Relaxed crystal structures

TaTeS (P21/m), relaxed in r2SCAN+D4:
{"group": "P2_1/m", "cell": {"a": 6.493, "b": 3.458, "c": 6.36, "beta": 91.52}, "sites": [["Ta", "2e", 0.1893, 0.25, 0.0139], ["Te", "2e", 0.5778, 0.25, 0.2498], ["S", "2e", 0.9096, 0.25, 0.7453]]}

Ta2NbSe2S4 (Cm), relaxed in r2SCAN+D4:
{"group": "Cm", "cell": {"a": 5.867, "b": 10.098, "c": 6.657, "beta": 106.8}, "sites": [["Ta", "4b", 0, 0.1649, 0], ["Nb", "2a", 0.4952, 0, 0.0012], ["Se", "4b", 0.254, 0.3322, 0.2695], ["S", "2a", 0.0805, 0, 0.7557], ["S", "2a", 0.2409, 0, 0.2435], ["S", "4b", 0.0881, 0.3322, 0.7637]]}

Ta3Te4S2 (C2/m), relaxed in r2SCAN+D4:
{"group": "C2/m", "cell": {"a": 14.649, "b": 3.58, "c": 9.837, "beta": 117.38}, "sites": [["Ta", "2a", 0, 0, 0], ["Ta", "4i", 0.343, 0, 0.6803], ["Te", "4i", 0.0044, 0, 0.2951], ["S", "4i", 0.287, 0, 0.3944], ["Te", "4i", 0.3417, 0, 0.9539]]}

TaNbS4 (Pm), relaxed in r2SCAN+D4:
{"group": "Pm", "cell": {"a": 5.781, "b": 3.336, "c": 6.501, "beta": 107.25}, "sites": [["Ta", "1a", 0, 0, 0], ["Nb", "1b", 0.5038, 0.5, 0], ["S", "1a", 0.588, 0, 0.7475], ["S", "1a", 0.7564, 0, 0.2518], ["S", "1b", 0.0851, 0.5, 0.7505], ["S", "1b", 0.2515, 0.5, 0.249]]}

TaNbS4 (Pmmn), relaxed in r2SCAN+D4:
{"group": "Pmmn", "origin": 2, "cell": {"a": 12.329, "b": 3.336, "c": 5.782}, "sites": [["Ta", "2a", 0.25, 0.25, 0.2534], ["Nb", "2b", 0.25, 0.75, 0.7497], ["S", "4f", 0.1231, 0.25, 0.5811], ["S", "4f", 0.8755, 0.25, 0.915]]}

TaTeS (P-3m1), relaxed in r2SCAN+D4:
{"group": "P-3m1", "cell": {"a": 3.534, "c": 13.186}, "sites": [["Ta", "2c", 0, 0, 0.2835], ["Te", "2d", "1/3", "2/3", 0.1385], ["S", "2d", "1/3", "2/3", 0.6115]]}
